Relaxed surfaces of ZrHf2O6 (P21/c)

Miller indices refer to the conventional cell with roughly a = 15.4 Å, b = 5.2 Å, c = 5.3 Å, beta = 99.6°. A slab's termination, or an adsorbate's site, needn't be the most stable one. Unless it was free, the lattice is the bulk crystal's, which may come from another functional.

A (31-1) slab (32 Hf, 96 O and 16 Zr atoms), relaxed in r2SCAN:
144
Lattice="7.4265 0 0 2.1414 17.8348 0 0 0 26.9623" pbc="T T F"
O 7.478 1.745 7.481
O 3.247 7.702 7.514
O 6.438 13.614 7.516
O 2.585 4.68 7.942
O 8.973 16.518 7.937
O 6.242 4.419 8.037
O 5.772 10.607 7.969
O 1.997 10.332 8.078
O 5.188 16.241 8.051
O 2.589 2.203 8.402
Zr 0.795 3.354 8.369
Hf 3.979 9.294 8.413
Hf 7.171 15.208 8.405
O 5.77 8.168 8.467
O 8.956 14.087 8.479
O 4.982 1.623 8.631
Zr 4.234 3.609 8.642
O 8.162 7.584 8.639
O 3.921 13.498 8.634
Hf 7.412 9.549 8.685
Hf 3.178 15.465 8.674
Zr 3.283 0.323 8.926
Zr 6.758 0.565 8.9
Hf 2.516 6.542 8.929
Hf 5.7 12.465 8.938
Hf 6.474 6.303 8.961
Hf 2.233 12.222 8.978
O 4.508 5.702 9.45
O 7.694 11.626 9.476
O 3.464 17.541 9.456
O 0.724 5.225 9.647
O 7.102 17.075 9.645
O 3.909 11.149 9.673
O 7.558 2.344 9.975
O 3.288 8.308 10
O 6.473 14.234 9.998
O 3.879 3.51 10.615
O 7.075 9.46 10.648
O 2.845 15.384 10.638
O 3.193 0.697 11.01
O 6.379 6.683 11.017
O 2.142 12.608 11.032
O 6.825 0.227 11.228
O 2.587 6.214 11.227
O 5.773 12.137 11.246
Zr 4.611 5.351 11.568
Hf 7.794 11.286 11.583
Hf 3.563 17.217 11.563
O 6.334 4.22 11.716
O 5.286 16.105 11.743
Zr 0.667 5.507 11.786
O 2.093 10.177 11.751
Hf 3.849 11.444 11.798
Hf 7.039 17.374 11.776
Zr 7.095 2.311 11.97
Hf 2.86 8.282 11.994
Hf 6.049 14.21 11.99
O 1.399 3.607 12.092
O 4.584 9.559 12.084
O 7.775 15.487 12.072
Zr 3.087 2.471 12.252
Hf 6.274 8.44 12.274
Hf 2.039 14.372 12.267
O 5.14 1.638 12.565
O 8.327 7.621 12.568
O 4.091 13.548 12.572
O 1.356 1.145 12.765
O 4.542 7.13 12.769
O 7.73 13.056 12.772
O 3.868 4.245 13.127
O 7.034 10.207 13.138
O 2.804 16.137 13.123
O 7.657 5.508 13.836
O 3.436 11.451 13.839
O 6.632 17.381 13.824
O 6.983 2.624 14.193
O 2.742 8.609 14.197
O 5.936 14.533 14.19
O 3.198 2.133 14.394
O 6.385 8.116 14.397
O 2.148 14.041 14.39
Hf 5.25 1.313 14.689
Zr 1.011 7.283 14.71
Hf 4.201 13.216 14.695
O 6.941 0.195 14.878
O 2.699 6.147 14.87
O 5.891 12.101 14.89
Hf 1.238 1.472 14.969
Zr 4.429 7.443 14.993
Hf 7.617 13.379 14.972
Zr 3.431 4.246 15.176
O 5.191 5.534 15.246
Hf 6.627 10.214 15.186
O 8.38 11.483 15.219
Hf 2.39 16.144 15.165
O 4.146 17.412 15.212
Zr 6.913 4.403 15.395
Hf 2.676 10.372 15.399
Hf 5.872 16.302 15.379
O 1.511 3.54 15.735
O 4.699 9.527 15.734
O 7.893 15.452 15.716
O 5.146 3.071 15.945
O 4.098 14.981 15.93
O 8.332 9.057 15.952
O 4.45 0.294 16.315
O 7.645 6.244 16.347
O 3.394 12.204 16.324
O 0.81 1.446 16.962
O 3.967 7.41 16.988
O 7.193 13.355 16.965
O 3.374 4.529 17.315
O 6.564 10.514 17.317
O 2.33 16.439 17.289
O 7.016 4.052 17.512
O 2.775 10.048 17.507
O 5.972 15.963 17.486
Hf 1.583 3.212 18.034
Hf 5.051 3.45 18.001
Zr 8.241 9.431 18.037
Hf 7.966 15.124 18.024
Hf 4.007 15.366 17.984
Zr 4.767 9.188 18.063
Hf 4.112 0.205 18.278
O 3.362 2.17 18.324
Zr 7.29 6.144 18.32
O 6.542 8.131 18.332
Hf 3.061 12.124 18.288
O 2.318 14.091 18.329
Hf 0.119 0.46 18.55
O 5.754 1.585 18.495
O 4.71 13.502 18.483
Zr 3.303 6.4 18.593
O 1.509 7.551 18.56
Hf 6.495 12.381 18.558
O 5.282 5.335 18.926
O 8.478 11.348 18.912
O 4.242 17.256 18.884
O 1.513 5.074 19.02
O 4.693 11.071 19.025
O 7.894 16.981 18.994
O 0.851 2.051 19.448
O 7.228 13.974 19.446
O 4.046 8.009 19.481

A (311) slab (32 Hf, 96 O and 16 Zr atoms), relaxed in r2SCAN:
144
Lattice="7.4265 0 0 1.6796 19.9184 0 0 0 25.8797" pbc="T T F"
O 5.574 4.516 7.636
O 1.186 11.117 7.613
O 4.229 17.822 7.572
O 4.394 0.272 7.87
O 2.933 3.22 7.949
O 7.418 6.861 7.897
O 5.972 9.82 7.948
O 3.025 13.481 7.862
O 1.576 16.49 7.915
O 0.727 0.414 8.135
O 6.783 13.609 8.109
O 3.748 7.005 8.159
Hf 6.924 11.535 8.545
Zr 2.546 18.235 8.523
Hf 2.738 1.392 8.626
Hf 3.887 4.926 8.568
Hf 5.764 7.997 8.64
Zr 1.373 14.651 8.579
Hf 7.119 4.932 8.818
Hf 2.726 11.539 8.797
Zr 4.81 14.242 8.848
Zr 5.786 18.216 8.769
Hf 6.163 1.004 8.894
Hf 1.767 7.609 8.908
O 1.776 5.509 9.231
O 4.81 12.126 9.193
O 5.679 16.136 9.218
O 7.86 18.824 9.201
O 7.026 2.869 9.271
O 2.627 9.479 9.269
O 5.629 5.931 9.749
O 1.241 12.548 9.714
O 4.279 19.219 9.708
O 3.086 15.019 9.819
O 4.44 1.735 9.86
O 7.467 8.344 9.872
O 1.95 2.026 10.406
O 4.979 8.643 10.414
O 8.017 15.286 10.379
O 3.759 4.411 10.604
O 6.792 11.027 10.585
O 2.404 17.713 10.582
O 6.799 0.782 10.829
O 2.405 7.4 10.844
O 5.434 14.046 10.809
O 7.55 4.707 11.027
O 3.158 11.319 11.003
O 6.202 18 10.992
Hf 0.242 2.609 11.326
Hf 3.272 9.229 11.336
Zr 6.315 15.889 11.305
Zr 5.118 12.094 11.434
Hf 8.167 18.752 11.435
Hf 2.087 5.458 11.46
Hf 3.66 2.398 11.614
Hf 6.69 9.017 11.622
Zr 2.312 15.672 11.59
Hf 5.496 5.298 11.738
Zr 1.103 11.929 11.717
Hf 4.146 18.589 11.706
O 5.611 3.168 12.047
O 1.216 9.787 12.047
O 4.26 16.466 12.03
O 3.318 0.481 12.193
O 6.346 7.108 12.223
O 1.968 13.753 12.192
O 1.998 3.5 12.474
O 5.033 10.123 12.472
O 8.071 16.794 12.457
O 3.803 5.857 12.689
O 6.841 12.505 12.675
O 2.457 19.151 12.665
O 1.364 6.256 13.215
O 4.407 12.902 13.204
O 7.445 19.55 13.191
O 7.57 1.989 13.406
O 3.176 8.613 13.423
O 6.214 15.284 13.408
O 6.25 5.008 13.686
O 1.853 11.654 13.688
O 4.901 18.3 13.657
O 3.957 2.321 13.833
O 6.988 8.942 13.849
O 2.605 15.62 13.833
Hf 4.072 0.191 14.141
Hf 7.101 6.819 14.173
Zr 2.718 13.478 14.163
Hf 5.908 3.091 14.266
Zr 1.509 9.735 14.29
Hf 4.557 16.391 14.257
Hf 0.055 0.031 14.419
Hf 3.081 6.655 14.444
Zr 6.129 13.313 14.446
Hf 7.975 16.178 14.544
Hf 1.899 2.88 14.553
Zr 4.932 9.519 14.574
O 2.018 0.781 14.853
O 5.045 7.407 14.888
O 8.089 14.089 14.876
O 8.843 18.007 15.036
O 2.769 4.707 15.05
O 5.814 11.361 15.071
O 5.809 1.077 15.275
O 1.417 7.695 15.298
O 4.456 14.38 15.295
O 7.618 3.463 15.474
O 3.231 10.122 15.501
O 6.268 16.764 15.466
O 5.128 3.753 16.02
O 3.78 17.063 16.008
O 8.162 10.388 16.061
O 5.619 19.477 16.131
O 6.969 6.189 16.172
O 2.58 12.859 16.166
O 2.542 2.62 16.609
O 8.621 15.928 16.611
O 2.045 19.898 16.649
O 3.388 6.584 16.679
O 5.569 9.272 16.662
O 6.438 13.282 16.687
Hf 3.405 4.485 16.986
Zr 6.437 11.165 17.032
Hf 2.054 17.799 16.972
Hf 2.449 0.557 17.062
Zr 5.462 7.191 17.111
Hf 8.522 13.868 17.083
Hf 5.484 17.41 17.239
Hf 5.681 0.562 17.312
Hf 6.83 4.097 17.254
Zr 2.448 10.756 17.3
Hf 4.323 13.872 17.335
Zr 1.275 7.173 17.357
O 1.415 5.075 17.744
O 7.499 18.402 17.721
O 4.464 11.798 17.771
O 6.634 2.269 17.931
O 5.276 15.587 17.932
O 5.174 5.217 18.01
O 2.245 8.917 17.964
O 8.222 11.926 18.018
O 3.829 18.546 17.982
O 3.994 0.973 18.244
O 7.018 7.585 18.307
O 2.635 14.291 18.267
